Relaxed structures from a DFT study of the hcp Ru(0001) / 11 atomic planes of N-terminated rock-salt TiN(111) / hcp Ru(0001) junction

They can include metastable forms and reference structures, such as a clean host or a free molecule. Learned potentials proposed many of the starting structures, and made any amorphous part.

The stack (N42Ru90Ti35), relaxed in r2SCAN under constraints:
167
Lattice="8.0479 0 0 -4.024 6.9697 0 0 0 46" pbc="T T F"
Ru 0 1.549 6.5
Ru 2.683 1.549 6.5
Ru 5.365 1.549 6.5
Ru -1.341 3.872 6.5
Ru 1.341 3.872 6.5
Ru 4.024 3.872 6.5
Ru -2.683 6.195 6.5
Ru 0 6.195 6.5
Ru 2.683 6.195 6.5
Ru 0 0 8.64
Ru 2.683 0 8.64
Ru 5.365 0 8.64
Ru -1.341 2.323 8.64
Ru 1.341 2.323 8.64
Ru 4.024 2.323 8.64
Ru -2.683 4.646 8.64
Ru 0 4.646 8.64
Ru 2.683 4.646 8.64
Ru 0 1.552 10.785
Ru 2.684 1.552 10.786
Ru 5.368 1.55 10.768
Ru -1.342 3.882 10.778
Ru 1.341 3.877 10.786
Ru 4.03 3.873 10.778
Ru -2.688 6.195 10.778
Ru 0.001 6.202 10.768
Ru 2.68 6.198 10.768
Ru 0 0 12.936
Ru 5.365 0.004 12.898
Ru 1.341 2.327 12.927
Ru 4.028 2.328 12.935
Ru -1.342 2.356 12.935
Ru -2.683 4.65 12.93
Ru 2.709 4.636 12.934
Ru -0.004 4.653 12.934
Ru -1.366 6.958 12.935
Ru 0.023 1.511 14.995
Ru 5.425 1.531 14.98
Ru 2.705 1.595 14.996
Ru 1.293 3.877 14.995
Ru 2.635 6.156 14.98
Ru -0.011 6.262 14.98
Ru 4.008 3.834 15.11
Ru -1.297 3.881 15.11
Ru -2.708 6.237 15.111
N -2.682 4.65 16.557
N 0.779 0.608 16.763
N 3.118 2.695 16.764
N 0.137 3.676 16.762
N 5.905 1.678 16.919
N 2.53 5.671 16.921
N -0.374 6.597 16.921
Ti 1.345 2.327 17.628
Ti 7.079 0.359 17.787
Ti 4.203 1.307 17.78
Ti 0.8 5.313 17.785
Ti -1.525 3.308 17.878
Ti 3.632 4.319 17.873
Ti -2.096 6.317 17.877
N 5.369 0.003 19.136
N 2.485 1.005 19.084
N -0.369 1.997 19.083
N 4.799 3 19.113
N 1.917 3.975 19.084
N -0.965 4.978 19.112
N 4.228 5.969 19.114
Ti 0.757 0.683 20.281
Ti 5.912 1.671 20.318
Ti 3.069 2.641 20.28
Ti 0.208 3.662 20.278
Ti -2.679 4.653 20.334
Ti 2.523 5.655 20.319
Ti -0.374 6.611 20.314
N 7.093 0.339 21.503
N 4.213 1.329 21.511
N 1.348 2.325 21.503
N -1.518 3.319 21.51
N 3.636 4.306 21.511
N 0.774 5.311 21.51
N -2.108 6.315 21.509
Ti 5.373 0.011 22.709
Ti 2.508 0.991 22.719
Ti -0.375 1.978 22.714
Ti 4.79 3.003 22.722
Ti 1.907 3.99 22.717
Ti -0.957 4.97 22.726
Ti 4.219 5.975 22.718
N 0.779 0.675 23.925
N 5.933 1.663 23.926
N 3.067 2.656 23.932
N 0.202 3.652 23.924
N -2.678 4.642 23.933
N 2.499 5.636 23.926
N -0.383 6.64 23.926
Ti 7.094 0.328 25.102
Ti -1.497 3.31 25.118
Ti 0.765 5.339 25.121
Ti -2.132 6.295 25.117
Ti 4.207 1.32 25.158
Ti 1.346 2.34 25.156
Ti 3.658 4.298 25.155
N 5.38 0.003 26.323
N -0.384 1.981 26.322
N -0.954 4.978 26.3
N 4.212 5.981 26.322
N 2.498 1.006 26.352
N 4.784 2.984 26.353
N 1.93 3.976 26.352
Ti 0.784 0.662 27.563
Ti 5.941 1.672 27.559
Ti -2.664 4.622 27.649
Ti 2.487 5.634 27.558
Ti -0.408 6.637 27.65
Ti 0.213 3.675 27.656
Ti 3.07 2.654 27.808
N -1.489 3.303 28.515
N 0.766 5.354 28.516
N -2.139 6.28 28.515
N 4.277 1.305 28.674
N 1.298 2.285 28.673
N 3.637 4.374 28.672
N 7.094 0.331 28.878
Ru 0.399 1.147 30.326
Ru 5.705 1.101 30.325
Ru 3.092 5.713 30.325
Ru 3.115 1.104 30.441
Ru 1.702 3.386 30.441
Ru 4.384 3.469 30.441
Ru -1.017 3.45 30.457
Ru 0.394 5.689 30.455
Ru -2.25 5.794 30.456
Ru 1.699 0.345 32.502
Ru 4.412 0.329 32.501
Ru 7.091 0.331 32.506
Ru 5.75 2.626 32.502
Ru 0.38 2.653 32.501
Ru 3.067 2.654 32.509
Ru -0.958 4.978 32.538
Ru 1.75 4.994 32.502
Ru 4.408 4.982 32.5
Ru 0.377 1.109 34.658
Ru 3.067 1.105 34.65
Ru 5.75 1.1 34.659
Ru -0.96 3.431 34.668
Ru 1.724 3.429 34.65
Ru 4.408 3.43 34.651
Ru 0.383 5.75 34.668
Ru -2.296 5.754 34.668
Ru 3.072 5.757 34.659
Ru 1.725 0.335 36.796
Ru 4.408 0.335 36.796
Ru 7.09 0.335 36.796
Ru 0.384 2.659 36.796
Ru 3.066 2.659 36.796
Ru 5.749 2.659 36.796
Ru -0.958 4.982 36.796
Ru 1.725 4.982 36.796
Ru 4.408 4.982 36.796
Ru 0.384 1.11 38.937
Ru 3.066 1.11 38.937
Ru 5.749 1.11 38.937
Ru -0.958 3.433 38.937
Ru 1.725 3.433 38.937
Ru 4.408 3.433 38.937
Ru -2.299 5.756 38.937
Ru 0.384 5.756 38.937
Ru 3.066 5.756 38.937

The stack (N42Ru90Ti35), relaxed in r2SCAN under constraints:
167
Lattice="8.0479 0 0 -4.024 6.9697 0 0 0 46" pbc="T T F"
Ru 0 1.549 6.5
Ru 2.683 1.549 6.5
Ru 5.365 1.549 6.5
Ru -1.341 3.872 6.5
Ru 1.341 3.872 6.5
Ru 4.024 3.872 6.5
Ru -2.683 6.195 6.5
Ru 0 6.195 6.5
Ru 2.683 6.195 6.5
Ru 0 0 8.64
Ru 2.683 0 8.64
Ru 5.365 0 8.64
Ru -1.341 2.323 8.64
Ru 1.341 2.323 8.64
Ru 4.024 2.323 8.64
Ru -2.683 4.646 8.64
Ru 0 4.646 8.64
Ru 2.683 4.646 8.64
Ru 0.006 1.549 10.778
Ru 2.682 1.559 10.777
Ru 5.365 1.554 10.786
Ru -1.344 3.875 10.767
Ru 1.336 3.871 10.778
Ru 4.025 3.879 10.768
Ru -2.68 6.197 10.768
Ru 0 6.198 10.785
Ru 2.684 6.199 10.786
Ru 0.004 0.005 12.935
Ru 2.682 0.032 12.934
Ru 5.365 0.004 12.927
Ru -1.315 2.313 12.934
Ru 1.341 2.327 12.928
Ru 4.02 2.329 12.934
Ru 0 4.646 12.935
Ru 2.658 4.634 12.934
Ru -2.682 4.65 12.897
Ru 5.317 1.554 14.993
Ru -1.39 3.833 14.978
Ru 4.014 3.939 14.979
Ru -2.623 6.177 14.979
Ru 0.023 6.157 14.994
Ru 2.706 6.241 14.994
Ru -0.016 1.51 15.111
Ru 2.728 1.557 15.11
Ru 1.316 3.914 15.111
N 1.341 2.328 16.553
N 7.139 0.373 16.762
N 4.159 1.354 16.761
N 0.776 5.255 16.762
N -1.496 3.349 16.92
N 3.648 4.275 16.919
N -2.145 6.325 16.919
Ti 5.366 0.004 17.628
Ti 4.821 2.991 17.784
Ti -0.972 5.006 17.785
Ti 4.201 5.953 17.78
Ti 2.496 0.986 17.877
Ti -0.395 1.997 17.874
Ti 1.926 3.996 17.876
N 0.772 0.678 19.112
N 5.939 1.653 19.083
N 3.056 2.656 19.111
N 0.201 3.647 19.113
N -2.681 4.65 19.136
N 2.484 5.653 19.082
N -0.371 6.644 19.082
Ti 7.091 0.318 20.278
Ti 4.231 1.34 20.277
Ti 1.343 2.33 20.333
Ti -1.506 3.336 20.317
Ti 3.646 4.289 20.313
Ti 0.754 5.327 20.279
Ti -2.135 6.321 20.316
N 5.369 0.003 21.501
N 2.503 0.997 21.509
N -0.389 1.984 21.508
N 4.795 2.989 21.509
N 1.914 3.994 21.509
N -0.957 4.987 21.503
N 4.211 5.976 21.509
Ti 0.764 0.678 22.724
Ti 5.931 1.669 22.72
Ti 3.065 2.649 22.723
Ti 0.195 3.653 22.718
Ti -2.68 4.657 22.708
Ti 2.502 5.642 22.72
Ti -0.379 6.627 22.713
N 7.088 0.335 23.931
N 4.22 1.33 23.926
N 1.345 2.323 23.934
N -1.53 3.315 23.924
N 3.64 4.315 23.927
N 0.777 5.32 23.923
N -2.116 6.312 23.924
Ti 5.371 0.019 25.148
Ti 2.518 0.99 25.125
Ti -0.371 1.972 25.149
Ti 4.789 3.012 25.129
Ti 1.893 3.978 25.124
Ti -0.957 4.976 25.085
Ti 4.202 5.971 25.151
N 5.947 1.65 26.349
N 3.067 2.657 26.308
N 0.187 3.657 26.313
N -2.674 4.651 26.315
N 2.502 5.653 26.349
N -0.385 6.632 26.313
N 0.755 0.668 26.35
Ti -1.512 3.328 27.56
Ti 0.754 5.327 27.564
Ti -2.112 6.29 27.559
Ti 4.235 1.354 27.682
Ti 1.356 2.299 27.677
Ti 3.612 4.318 27.678
Ti 7.09 0.335 27.77
N 2.522 0.969 28.521
N 4.802 3.03 28.522
N 1.877 3.974 28.522
N -0.392 2.064 28.672
N 4.285 5.951 28.675
N 1.285 6.925 28.674
N -0.957 4.978 28.755
Ru -0.943 3.417 30.343
Ru -2.32 5.743 30.344
Ru 0.382 5.774 30.344
Ru 5.7 1.046 30.434
Ru 0.354 1.178 30.434
Ru 3.14 5.738 30.433
Ru 3.002 1.113 30.463
Ru 4.43 3.371 30.463
Ru 1.761 3.48 30.462
Ru -0.961 1.88 32.508
Ru 1.716 1.877 32.531
Ru 4.413 1.876 32.531
Ru -2.289 4.208 32.488
Ru 0.371 4.212 32.487
Ru 3.065 4.212 32.531
Ru -3.641 6.527 32.507
Ru -0.962 6.513 32.489
Ru 1.724 6.525 32.508
Ru -0.961 3.431 34.643
Ru 0.38 5.749 34.643
Ru -2.298 5.752 34.644
Ru 0.382 1.111 34.668
Ru 3.061 1.105 34.661
Ru 5.742 1.103 34.669
Ru 1.724 3.432 34.661
Ru 4.407 3.426 34.662
Ru 3.069 5.749 34.668
Ru -0.96 1.876 36.797
Ru 1.723 1.876 36.797
Ru 4.405 1.876 36.797
Ru -2.301 4.2 36.797
Ru 0.381 4.2 36.797
Ru 3.064 4.2 36.797
Ru -3.643 6.523 36.797
Ru -0.96 6.523 36.797
Ru 1.723 6.523 36.797
Ru 0.381 1.102 38.937
Ru 3.064 1.102 38.937
Ru 5.747 1.102 38.937
Ru -0.96 3.425 38.937
Ru 1.723 3.425 38.937
Ru 4.405 3.425 38.937
Ru -2.301 5.748 38.937
Ru 0.381 5.748 38.937
Ru 3.064 5.748 38.937

The stack (N42Ru90Ti35), relaxed in r2SCAN under constraints:
167
Lattice="8.0479 0 0 -4.024 6.9697 0 0 0 46" pbc="T T F"
Ru 0 1.549 6.5
Ru 2.683 1.549 6.5
Ru 5.365 1.549 6.5
Ru -1.341 3.872 6.5
Ru 1.341 3.872 6.5
Ru 4.024 3.872 6.5
Ru -2.683 6.195 6.5
Ru 0 6.195 6.5
Ru 2.683 6.195 6.5
Ru 0 0 8.64
Ru 2.683 0 8.64
Ru 5.365 0 8.64
Ru -1.341 2.323 8.64
Ru 1.341 2.323 8.64
Ru 4.024 2.323 8.64
Ru -2.683 4.646 8.64
Ru 0 4.646 8.64
Ru 2.683 4.646 8.64
Ru 5.372 1.549 10.777
Ru -0.001 1.559 10.777
Ru 2.682 1.553 10.785
Ru -1.347 3.871 10.777
Ru 1.342 3.878 10.768
Ru 4.022 3.874 10.767
Ru -2.683 6.198 10.784
Ru 0.001 6.199 10.785
Ru 2.685 6.197 10.767
Ru -0.001 0.032 12.933
Ru 2.682 0.003 12.926
Ru 5.369 0.005 12.934
Ru -1.342 2.326 12.928
Ru 1.338 2.329 12.933
Ru 4.05 2.313 12.933
Ru -0.025 4.634 12.933
Ru 2.683 4.65 12.896
Ru 5.365 4.646 12.935
Ru 2.634 1.553 14.993
Ru 3.975 3.833 14.978
Ru 1.331 3.937 14.978
Ru -2.659 6.157 14.994
Ru 0.023 6.24 14.993
Ru 2.742 6.177 14.977
Ru 5.348 1.509 15.109
Ru 0.044 1.557 15.107
Ru -1.367 3.913 15.109
N -1.343 2.326 16.554
N 4.454 0.371 16.761
N 1.474 1.351 16.759
N -1.908 5.252 16.761
N 3.866 3.347 16.919
N 0.962 4.273 16.918
N 3.216 6.323 16.917
Ti 2.681 0.002 17.627
Ti 2.136 2.988 17.781
Ti 4.392 5.005 17.782
Ti 1.516 5.95 17.779
Ti -0.189 0.983 17.874
Ti 4.967 1.995 17.872
Ti -0.759 3.992 17.873
N 6.134 0.676 19.109
N 3.254 1.65 19.079
N 0.37 2.654 19.109
N 5.563 3.643 19.111
N 2.681 4.647 19.133
N -0.202 5.65 19.08
N -3.057 6.641 19.079
Ti 4.405 0.313 20.275
Ti 1.548 1.337 20.27
Ti -1.341 2.325 20.332
Ti 3.853 3.333 20.314
Ti 0.961 4.287 20.313
Ti -1.935 5.325 20.274
Ti 3.23 6.32 20.313
N 2.682 0 21.498
N -0.184 0.993 21.505
N 4.974 1.984 21.502
N 2.11 2.985 21.506
N -0.771 3.992 21.502
N 4.406 4.983 21.503
N 1.527 5.971 21.505
Ti 6.115 0.67 22.717
Ti 3.25 1.668 22.711
Ti 0.378 2.644 22.718
Ti 5.565 3.652 22.714
Ti 2.685 4.654 22.709
Ti -0.181 5.637 22.713
Ti -3.068 6.628 22.713
N 4.403 0.328 23.923
N 1.532 1.324 23.921
N -1.337 2.322 23.925
N 3.829 3.316 23.919
N 0.96 4.314 23.924
N -1.918 5.316 23.918
N 3.251 6.307 23.924
Ti 2.693 0.002 25.123
Ti -0.19 0.983 25.122
Ti 4.989 1.986 25.114
Ti 2.095 2.997 25.126
Ti -0.781 3.993 25.114
Ti 4.403 4.963 25.118
Ti 1.535 5.972 25.152
N 6.117 0.66 26.342
N 3.27 1.65 26.308
N 0.382 2.669 26.309
N 5.555 3.648 26.318
N 2.685 4.658 26.345
N -0.183 5.629 26.342
N -3.082 6.629 26.309
Ti -1.327 2.334 27.588
Ti 3.834 3.295 27.586
Ti -1.937 5.318 27.591
Ti 4.413 0.356 27.656
Ti 1.531 1.325 27.652
Ti 0.929 4.305 27.652
Ti 3.276 6.283 27.652
N 2.676 0.011 28.504
N -0.18 0.992 28.506
N 2.097 2.974 28.505
N 4.997 2.002 28.662
N -0.788 3.987 28.662
N 4.41 4.955 28.662
N 1.531 5.973 28.836
Ru 5.496 0.594 30.318
Ru 0.185 5.123 30.319
Ru 2.936 5.226 30.323
Ru 2.826 0.489 30.446
Ru 0.163 0.618 30.445
Ru 4.245 2.842 30.446
Ru -1.141 2.917 30.445
Ru 1.605 2.861 30.445
Ru -2.537 5.185 30.445
Ru 1.53 1.323 32.518
Ru 4.219 1.31 32.488
Ru 6.878 1.31 32.502
Ru 5.555 3.646 32.511
Ru 0.199 3.658 32.488
Ru 2.869 3.668 32.502
Ru -1.13 5.96 32.503
Ru 1.531 5.969 32.467
Ru 4.199 5.971 32.49
Ru 5.549 0.543 34.647
Ru -1.148 2.872 34.639
Ru 4.213 2.867 34.64
Ru -2.495 5.197 34.638
Ru 0.196 5.191 34.648
Ru 2.871 5.201 34.647
Ru 2.869 0.545 34.658
Ru 0.189 0.552 34.657
Ru 1.535 2.868 34.658
Ru 1.531 1.317 36.787
Ru 4.213 1.317 36.787
Ru 6.896 1.317 36.787
Ru 0.189 3.641 36.787
Ru 2.872 3.641 36.787
Ru 5.555 3.641 36.787
Ru -1.152 5.964 36.787
Ru 1.531 5.964 36.787
Ru 4.213 5.964 36.787
Ru 0.189 0.543 38.927
Ru 2.872 0.543 38.927
Ru 5.555 0.543 38.927
Ru -1.152 2.866 38.927
Ru 1.531 2.866 38.927
Ru 4.213 2.866 38.927
Ru -2.493 5.19 38.927
Ru 0.189 5.19 38.927
Ru 2.872 5.19 38.927

The stack (N42Ru90Ti35), relaxed in r2SCAN under constraints:
167
Lattice="8.0479 0 0 -4.024 6.9697 0 0 0 46" pbc="T T F"
Ru 0 1.549 6.5
Ru 2.683 1.549 6.5
Ru 5.365 1.549 6.5
Ru -1.341 3.872 6.5
Ru 1.341 3.872 6.5
Ru 4.024 3.872 6.5
Ru -2.683 6.195 6.5
Ru 0 6.195 6.5
Ru 2.683 6.195 6.5
Ru 0 0 8.64
Ru 2.683 0 8.64
Ru 5.365 0 8.64
Ru -1.341 2.323 8.64
Ru 1.341 2.323 8.64
Ru 4.024 2.323 8.64
Ru -2.683 4.646 8.64
Ru 0 4.646 8.64
Ru 2.683 4.646 8.64
Ru 0 1.553 10.784
Ru 2.684 1.554 10.786
Ru 5.368 1.552 10.768
Ru -1.342 3.884 10.777
Ru 1.341 3.878 10.786
Ru 4.031 3.874 10.777
Ru -2.688 6.196 10.777
Ru 0.001 6.203 10.768
Ru 2.681 6.199 10.767
Ru 0 0.003 12.935
Ru 5.366 0.007 12.897
Ru 1.342 2.33 12.926
Ru 4.029 2.332 12.935
Ru -1.342 2.359 12.933
Ru 2.709 4.639 12.934
Ru -2.683 4.653 12.928
Ru -0.004 4.656 12.934
Ru -1.365 6.961 12.934
Ru 0.025 1.516 14.993
Ru 5.426 1.536 14.978
Ru 2.707 1.599 14.994
Ru 1.294 3.881 14.993
Ru 2.635 6.161 14.978
Ru -0.01 6.267 14.979
Ru 4.009 3.839 15.11
Ru -1.296 3.885 15.11
Ru -2.708 6.242 15.109
N -2.681 4.659 16.554
N 0.776 0.617 16.761
N 3.114 2.706 16.762
N 0.135 3.688 16.761
N 5.901 1.69 16.919
N 2.528 5.682 16.92
N -0.378 6.608 16.918
Ti 1.341 2.338 17.625
Ti 7.076 0.371 17.783
Ti 4.202 1.316 17.781
Ti 0.796 5.325 17.781
Ti -1.529 3.32 17.876
Ti 3.628 4.331 17.875
Ti -2.098 6.33 17.876
N 5.367 0.015 19.134
N 2.484 1.018 19.081
N -0.37 2.009 19.081
N 4.796 3.013 19.111
N 1.915 3.986 19.08
N -0.969 4.99 19.112
N 4.225 5.979 19.112
Ti 0.75 0.692 20.275
Ti 5.915 1.687 20.315
Ti 3.067 2.648 20.275
Ti 0.213 3.676 20.274
Ti -2.681 4.662 20.335
Ti 2.517 5.675 20.314
Ti -0.379 6.624 20.315
N 7.091 0.352 21.507
N 4.213 1.339 21.507
N 1.343 2.338 21.5
N -1.521 3.33 21.503
N 3.635 4.323 21.504
N 0.774 5.323 21.507
N -2.107 6.331 21.503
Ti 5.368 0.015 22.715
Ti 2.503 1.012 22.715
Ti -0.384 1.997 22.715
Ti 4.782 3.011 22.719
Ti 1.912 4.005 22.715
Ti -0.959 4.98 22.719
Ti 4.231 5.994 22.718
N 0.769 0.685 23.923
N 5.941 1.67 23.925
N 3.062 2.667 23.923
N 0.2 3.662 23.923
N -2.68 4.661 23.925
N 2.49 5.661 23.925
N -0.376 6.654 23.925
Ti 7.094 0.335 25.143
Ti 4.227 1.348 25.144
Ti 1.344 2.337 25.132
Ti -1.524 3.329 25.101
Ti 3.638 4.325 25.103
Ti 0.758 5.329 25.144
Ti -2.106 6.326 25.102
N 2.491 0.995 26.327
N -0.393 2.016 26.326
N 4.787 2.994 26.319
N 1.934 4.002 26.326
N -0.945 4.991 26.319
N 4.214 5.998 26.32
N 5.368 0.014 26.351
Ti -2.679 4.661 27.531
Ti 5.974 1.687 27.642
Ti 2.489 5.625 27.643
Ti -0.406 6.674 27.644
Ti 0.782 0.652 27.656
Ti 3.083 2.695 27.658
Ti 0.166 3.668 27.655
N 1.343 2.338 28.491
N -1.557 3.366 28.619
N 3.684 4.336 28.616
N -2.12 6.28 28.615
N 7.086 0.327 28.656
N 4.24 1.348 28.653
N 0.754 5.338 28.657
Ru 5.367 0.005 30.002
Ru -1.345 2.413 30.443
Ru 2.759 4.612 30.442
Ru -2.681 4.651 30.446
Ru -1.41 6.929 30.443
Ru -0.02 0.044 30.461
Ru 1.343 2.329 30.479
Ru 4.003 2.291 30.464
Ru 0.044 4.65 30.461
Ru 1.348 0.78 32.538
Ru 4.039 0.765 32.514
Ru 6.69 0.772 32.514
Ru 0 3.097 32.538
Ru 2.679 3.106 32.539
Ru 5.366 3.093 32.51
Ru -1.332 5.429 32.509
Ru 1.347 5.444 32.513
Ru 4.018 5.43 32.509
Ru -0.002 0.005 34.667
Ru 2.683 -0.001 34.668
Ru 5.366 0.003 34.657
Ru -1.343 2.328 34.668
Ru 1.342 2.326 34.679
Ru 4.024 2.322 34.668
Ru -2.682 4.649 34.655
Ru 0.005 4.651 34.667
Ru 2.686 4.651 34.668
Ru 1.342 0.773 36.805
Ru 4.024 0.773 36.805
Ru 6.707 0.773 36.805
Ru 0 3.097 36.805
Ru 2.683 3.097 36.805
Ru 5.366 3.097 36.805
Ru -1.341 5.42 36.805
Ru 1.342 5.42 36.805
Ru 4.024 5.42 36.805
Ru -1.341 2.322 38.946
Ru 1.342 2.322 38.946
Ru 4.024 2.322 38.946
Ru -2.682 4.645 38.946
Ru 0 4.645 38.946
Ru 2.683 4.645 38.946
Ru -4.024 6.969 38.946
Ru -1.341 6.969 38.946
Ru 1.342 6.969 38.946

The stack (N42Ru90Ti35), relaxed in r2SCAN under constraints:
167
Lattice="8.0479 0 0 -4.024 6.9697 0 0 0 46" pbc="T T F"
Ru 0 1.549 6.5
Ru 2.683 1.549 6.5
Ru 5.365 1.549 6.5
Ru -1.341 3.872 6.5
Ru 1.341 3.872 6.5
Ru 4.024 3.872 6.5
Ru -2.683 6.195 6.5
Ru 0 6.195 6.5
Ru 2.683 6.195 6.5
Ru 0 0 8.64
Ru 2.683 0 8.64
Ru 5.365 0 8.64
Ru -1.341 2.323 8.64
Ru 1.341 2.323 8.64
Ru 4.024 2.323 8.64
Ru -2.683 4.646 8.64
Ru 0 4.646 8.64
Ru 2.683 4.646 8.64
Ru 0 1.546 10.768
Ru 2.683 1.551 10.787
Ru 5.363 1.555 10.77
Ru -1.341 3.875 10.772
Ru 1.341 3.871 10.77
Ru 4.019 3.877 10.768
Ru -2.679 6.199 10.771
Ru 0.004 6.202 10.768
Ru 2.683 6.198 10.808
Ru 2.682 0.013 12.926
Ru 5.377 0.011 12.941
Ru -1.332 2.316 12.897
Ru 1.351 2.322 12.926
Ru 4.015 2.32 12.925
Ru 5.352 4.647 12.898
Ru 0.004 4.663 12.898
Ru 2.67 4.656 12.94
Ru 4.025 6.958 12.941
Ru -1.341 3.875 14.949
Ru -0.067 1.557 14.973
Ru 5.337 1.604 14.986
Ru 1.312 3.826 14.986
Ru 4.062 3.931 14.975
Ru 0.03 6.138 14.976
Ru -2.625 6.197 14.987
Ru 2.682 1.552 15.262
Ru 2.683 6.201 15.435
N 7.303 0.872 16.79
N 4.345 1.86 16.798
N 1.589 2.839 16.799
N 3.81 4.864 16.79
N 0.965 5.893 16.79
N -1.904 6.933 16.797
N -1.339 3.877 16.944
Ti 5.557 0.592 17.782
Ti -0.163 2.554 17.794
Ti 4.976 3.518 17.794
Ti 2.081 4.522 17.783
Ti -0.785 5.556 17.796
Ti -3.608 6.515 17.783
Ti 2.685 1.553 17.97
N 3.84 0.217 19.127
N 0.95 1.223 19.128
N 6.121 2.212 19.105
N 3.265 3.222 19.128
N 0.397 4.198 19.106
N -2.486 5.218 19.105
N 2.685 6.2 19.094
Ti 7.295 0.888 20.292
Ti 4.423 1.882 20.339
Ti 1.533 2.894 20.342
Ti -1.339 3.878 20.3
Ti 3.832 4.861 20.292
Ti 0.952 5.88 20.292
Ti -1.923 6.856 20.341
N 5.565 0.554 21.517
N 2.685 1.551 21.521
N -0.195 2.55 21.515
N 4.988 3.549 21.518
N 2.112 4.548 21.513
N -0.762 5.531 21.518
N -3.645 6.528 21.516
Ti 3.83 0.224 22.732
Ti 0.959 1.227 22.731
Ti 6.135 2.218 22.726
Ti 3.263 3.206 22.73
Ti 0.388 4.21 22.725
Ti -2.488 5.204 22.73
Ti 2.686 6.199 22.723
N 7.28 0.885 23.936
N 4.417 1.883 23.939
N 1.535 2.883 23.933
N -1.343 3.878 23.936
N 3.84 4.875 23.936
N 0.96 5.871 23.936
N -1.915 6.856 23.94
Ti 5.56 0.556 25.147
Ti 2.685 1.547 25.113
Ti -0.193 2.548 25.118
Ti 2.116 4.54 25.117
Ti 4.975 3.548 25.155
Ti -0.758 5.525 25.155
Ti -3.633 6.537 25.154
N 3.824 0.236 26.339
N 0.956 1.212 26.331
N 6.15 2.221 26.34
N 3.271 3.21 26.331
N 0.381 4.217 26.332
N 2.682 6.184 26.34
N -2.488 5.202 26.362
Ti 1.536 2.881 27.542
Ti 7.301 0.911 27.668
Ti 4.381 1.887 27.666
Ti -1.343 3.842 27.658
Ti 3.81 4.894 27.658
Ti 0.976 5.841 27.668
Ti -1.88 6.875 27.654
N 5.559 0.557 28.504
N 2.661 1.583 28.629
N -0.147 2.555 28.63
N 2.096 4.498 28.63
N 4.97 3.558 28.669
N -0.77 5.515 28.667
N -3.615 6.537 28.667
Ru -2.49 5.202 30.013
Ru 0.17 0.518 30.476
Ru 2.87 0.641 30.457
Ru 5.558 0.555 30.492
Ru -1.075 2.84 30.455
Ru 1.533 2.88 30.457
Ru 4.259 2.877 30.474
Ru 0.17 5.241 30.473
Ru 2.805 5.157 30.455
Ru 1.532 1.321 32.523
Ru 0.185 3.658 32.522
Ru 2.883 3.657 32.522
Ru 5.562 3.672 32.527
Ru -1.167 5.97 32.528
Ru 4.23 5.963 32.527
Ru 4.215 1.325 32.552
Ru 6.894 1.334 32.553
Ru 1.539 5.978 32.552
Ru 0.192 0.552 34.681
Ru 2.872 0.557 34.682
Ru 5.557 0.555 34.693
Ru -1.146 2.88 34.682
Ru 1.534 2.879 34.668
Ru 4.22 2.88 34.681
Ru -2.49 5.202 34.671
Ru 0.189 5.204 34.681
Ru 2.875 5.198 34.683
Ru 1.533 1.327 36.82
Ru 4.216 1.327 36.82
Ru 6.899 1.327 36.82
Ru 0.192 3.65 36.82
Ru 2.875 3.65 36.82
Ru 5.557 3.65 36.82
Ru -1.149 5.973 36.82
Ru 1.533 5.973 36.82
Ru 4.216 5.973 36.82
Ru 0.192 0.552 38.96
Ru 2.875 0.552 38.96
Ru 5.557 0.552 38.96
Ru -1.149 2.876 38.96
Ru 1.533 2.876 38.96
Ru 4.216 2.876 38.96
Ru -2.491 5.199 38.96
Ru 0.192 5.199 38.96
Ru 2.875 5.199 38.96
